Relaxed structures: Pm-3m LuPd(100) on I4/mcm BaTe2(112)

6 cells of LuPd(100) on 1 of BaTe2(112), with [010] along [11-1]; the film is strained by +0.1% and −0.2% in the plane and +0.2% along its normal. The learned potential PET-MAD placed the film on the substrate, for up to three pairs of terminations. DFT then relaxed up to 6 Å on each side of the interface, with the rest of the substrate held and the rest of the film rigid, and the same atoms of each slab alone.

The interface (14 Ba, 24 Lu, 24 Pd and 28 Te atoms), relaxed in r2SCAN+rVV10:
90
Lattice="6.7786 0 0 0 10.1912 0 0 0 50.4" pbc="T T F"
Te 5.68 7.645 6.755
Te 4.517 1.152 7.678
Te 4.516 3.946 7.678
Ba 1.087 5.148 7.823
Ba 1.089 10.141 7.825
Te 3.592 7.648 8.581
Te 1.753 2.55 10.131
Ba 4.125 0.016 11.071
Ba 4.123 5.083 11.07
Te 0.747 6.253 11.095
Te 0.749 9.028 11.097
Te 6.461 2.548 12.003
Te 4.729 7.643 13.522
Ba 0.291 0 14.443
Te 3.68 1.152 14.443
Te 3.68 3.944 14.443
Ba 0.291 5.096 14.443
Te 2.631 7.643 15.364
Te 0.899 2.548 16.883
Ba 3.239 0 17.803
Ba 3.239 5.096 17.803
Te 6.628 6.247 17.803
Te 6.628 9.04 17.803
Te 5.579 2.548 18.724
Te 3.847 7.643 20.243
Ba 6.187 0 21.164
Te 2.798 1.152 21.164
Te 2.798 3.944 21.164
Ba 6.187 5.096 21.164
Te 1.748 7.643 22.085
Te 0.017 2.548 23.604
Te 5.67 6.461 24.138
Ba 2.33 5.13 24.474
Te 5.73 9.193 24.698
Ba 2.394 10.015 24.675
Te 4.713 2.683 25.644
Te 2.228 7.306 27.087
Ba 5.543 6.134 27.369
Ba 5.802 0.758 28.355
Te 2.433 0.892 29.926
Te 5.851 3.949 29.968
Te 5.814 7.973 30.108
Lu 0.717 5.965 31.965
Lu 4.172 5.973 31.988
Lu 0.77 2.552 32.065
Lu 4.116 2.561 32.06
Lu 0.765 9.415 32.107
Lu 4.088 9.42 32.108
Pd 5.822 0.898 33.546
Pd 2.44 4.341 33.454
Pd 2.432 7.594 33.472
Pd 5.831 4.338 33.735
Pd 2.44 0.898 33.841
Pd 5.836 7.605 33.756
Lu 0.77 5.973 35.345
Lu 4.112 5.975 35.348
Lu 0.741 2.593 35.371
Lu 4.137 2.594 35.37
Lu 0.743 9.363 35.381
Lu 4.138 9.362 35.38
Pd 2.44 0.881 37.036
Pd 5.829 0.881 37.036
Pd 2.44 4.278 37.036
Pd 5.829 4.278 37.036
Pd 2.44 7.675 37.036
Pd 5.829 7.675 37.036
Lu 0.746 2.58 38.738
Lu 4.135 2.58 38.738
Lu 0.746 5.976 38.738
Lu 4.135 5.976 38.738
Lu 0.746 9.374 38.738
Lu 4.135 9.374 38.738
Pd 2.438 0.878 40.417
Pd 5.827 0.878 40.417
Pd 2.438 4.276 40.417
Pd 5.827 4.276 40.417
Pd 2.438 7.673 40.417
Pd 5.827 7.673 40.417
Lu 0.745 2.572 42.186
Lu 4.135 2.572 42.186
Lu 0.745 5.969 42.186
Lu 4.135 5.969 42.186
Lu 0.745 9.366 42.186
Lu 4.135 9.366 42.186
Pd 2.438 0.874 43.62
Pd 5.827 0.874 43.62
Pd 2.438 4.271 43.62
Pd 5.827 4.271 43.62
Pd 2.438 7.668 43.62
Pd 5.827 7.668 43.62

The strained slab of Pm-3m LuPd(100) alone (24 Lu and 24 Pd atoms), relaxed in r2SCAN+rVV10:
48
Lattice="6.7786 0 0 0 10.1912 0 0 0 25.6" pbc="T T F"
Lu 0.742 2.564 7.072
Lu 4.132 2.564 7.072
Lu 0.742 5.962 7.072
Lu 4.132 5.96 7.072
Lu 0.743 9.358 7.072
Lu 4.131 9.358 7.072
Pd 2.437 0.867 8.541
Pd 5.826 0.864 8.541
Pd 2.436 4.263 8.542
Pd 5.827 4.263 8.541
Pd 2.438 7.659 8.541
Pd 5.825 7.66 8.541
Lu 0.742 2.564 10.358
Lu 4.131 2.564 10.359
Lu 0.742 5.961 10.358
Lu 4.131 5.961 10.358
Lu 0.742 9.358 10.359
Lu 4.131 9.359 10.358
Pd 2.436 0.866 12.022
Pd 5.825 0.866 12.022
Pd 2.436 4.263 12.022
Pd 5.825 4.263 12.022
Pd 2.436 7.66 12.022
Pd 5.825 7.66 12.022
Lu 0.741 2.564 13.724
Lu 4.13 2.564 13.724
Lu 0.741 5.962 13.724
Lu 4.13 5.962 13.724
Lu 0.741 9.359 13.724
Lu 4.13 9.359 13.724
Pd 2.433 0.864 15.403
Pd 5.823 0.864 15.403
Pd 2.433 4.261 15.403
Pd 5.823 4.261 15.403
Pd 2.433 7.658 15.403
Pd 5.823 7.658 15.403
Lu 0.741 2.557 17.172
Lu 4.13 2.557 17.172
Lu 0.741 5.954 17.172
Lu 4.13 5.954 17.172
Lu 0.741 9.351 17.172
Lu 4.13 9.351 17.172
Pd 2.433 0.859 18.606
Pd 5.823 0.859 18.606
Pd 2.433 4.256 18.606
Pd 5.823 4.256 18.606
Pd 2.433 7.653 18.606
Pd 5.823 7.653 18.606

The interface (14 Ba, 24 Lu, 24 Pd and 28 Te atoms), relaxed in r2SCAN+rVV10:
90
Lattice="6.7786 0 0 0 10.1912 0 0 0 50.4" pbc="T T F"
Te 5.68 7.645 7.615
Te 4.517 1.152 8.538
Te 4.516 3.946 8.539
Ba 1.087 5.148 8.683
Ba 1.089 10.141 8.685
Te 3.592 7.648 9.44
Te 1.753 2.55 10.991
Ba 4.125 0.016 11.931
Ba 4.123 5.083 11.93
Te 0.747 6.253 11.955
Te 0.749 9.028 11.957
Te 6.461 2.548 12.863
Te 4.729 7.643 14.382
Ba 0.291 0 15.303
Te 3.68 1.152 15.303
Te 3.68 3.944 15.303
Ba 0.291 5.096 15.303
Te 2.631 7.643 16.224
Te 0.899 2.548 17.743
Ba 3.239 0 18.663
Ba 3.239 5.096 18.663
Te 6.628 6.247 18.663
Te 6.628 9.04 18.663
Te 5.579 2.548 19.584
Te 3.847 7.643 21.103
Ba 6.187 0 22.024
Te 2.798 1.152 22.024
Te 2.798 3.944 22.024
Ba 6.187 5.096 22.024
Te 1.748 7.643 22.945
Te 0.017 2.548 24.464
Te 5.864 6.252 25.265
Te 5.865 9.036 25.265
Ba 2.421 5.22 25.396
Ba 2.422 10.068 25.396
Te 4.593 2.549 26.241
Te 3.191 7.643 27.807
Ba 5.353 0.034 28.524
Ba 5.354 5.064 28.524
Te 2.066 0.877 29.388
Te 2.066 4.223 29.387
Te 0.288 7.646 29.925
Pd 0.586 2.55 31.125
Pd 3.663 2.551 31.18
Pd 0.465 5.428 31.254
Pd 3.6 5.745 31.314
Pd 3.601 9.548 31.315
Pd 0.466 9.863 31.255
Lu 5.404 7.647 32.517
Lu 2.024 7.647 32.571
Lu 5.419 0.901 32.733
Lu 5.419 4.201 32.733
Lu 2.124 0.925 32.891
Lu 2.124 4.177 32.891
Pd 0.349 5.99 34.356
Pd 3.777 6.051 34.367
Pd 3.777 9.242 34.368
Pd 0.349 9.303 34.356
Pd 0.321 2.551 34.493
Pd 3.815 2.551 34.533
Lu 2.062 0.853 36.109
Lu 5.451 0.853 36.109
Lu 2.062 4.25 36.109
Lu 5.451 4.25 36.109
Lu 2.062 7.647 36.109
Lu 5.451 7.647 36.109
Pd 0.367 2.551 37.811
Pd 3.756 2.551 37.811
Pd 0.367 5.948 37.811
Pd 3.756 5.948 37.811
Pd 0.367 9.345 37.811
Pd 3.756 9.345 37.811
Lu 2.064 0.854 39.482
Lu 5.454 0.854 39.482
Lu 2.064 4.25 39.482
Lu 5.454 4.25 39.482
Lu 2.064 7.648 39.482
Lu 5.454 7.648 39.482
Pd 0.369 2.549 41.276
Pd 3.759 2.549 41.276
Pd 0.369 5.946 41.276
Pd 3.759 5.946 41.276
Pd 0.369 9.343 41.276
Pd 3.759 9.343 41.276
Lu 2.067 0.851 42.826
Lu 5.457 0.851 42.826
Lu 2.067 4.248 42.826
Lu 5.457 4.248 42.826
Lu 2.067 7.645 42.826
Lu 5.457 7.645 42.826

The strained slab of Pm-3m LuPd(100) alone (24 Lu and 24 Pd atoms), relaxed in r2SCAN+rVV10:
48
Lattice="6.7786 0 0 0 10.1912 0 0 0 25.6" pbc="T T F"
Pd 0.404 2.553 7.088
Pd 3.864 2.553 7.087
Pd 0.407 5.946 7.087
Pd 3.861 5.946 7.087
Pd 0.407 9.351 7.087
Pd 3.861 9.351 7.086
Lu 2.134 0.856 8.434
Lu 2.134 4.25 8.434
Lu 2.134 7.649 8.428
Lu 5.523 0.854 8.492
Lu 5.523 4.251 8.492
Lu 5.523 7.649 8.487
Pd 0.458 2.553 10.206
Pd 3.81 2.554 10.206
Pd 0.459 5.952 10.203
Pd 3.809 5.953 10.204
Pd 0.459 9.345 10.203
Pd 3.809 9.346 10.203
Lu 2.134 0.856 11.886
Lu 5.524 0.856 11.886
Lu 2.134 4.253 11.886
Lu 5.524 4.253 11.886
Lu 2.134 7.65 11.886
Lu 5.524 7.65 11.886
Pd 0.44 2.554 13.588
Pd 3.829 2.554 13.588
Pd 0.44 5.951 13.588
Pd 3.829 5.951 13.588
Pd 0.44 9.348 13.588
Pd 3.829 9.348 13.588
Lu 2.137 0.857 15.259
Lu 5.526 0.857 15.259
Lu 2.137 4.254 15.259
Lu 5.526 4.254 15.259
Lu 2.137 7.651 15.259
Lu 5.526 7.651 15.259
Pd 0.442 2.552 17.053
Pd 3.831 2.552 17.053
Pd 0.442 5.949 17.053
Pd 3.831 5.949 17.053
Pd 0.442 9.346 17.053
Pd 3.831 9.346 17.053
Lu 2.14 0.854 18.603
Lu 5.529 0.854 18.603
Lu 2.14 4.251 18.603
Lu 5.529 4.251 18.603
Lu 2.14 7.648 18.603
Lu 5.529 7.648 18.603
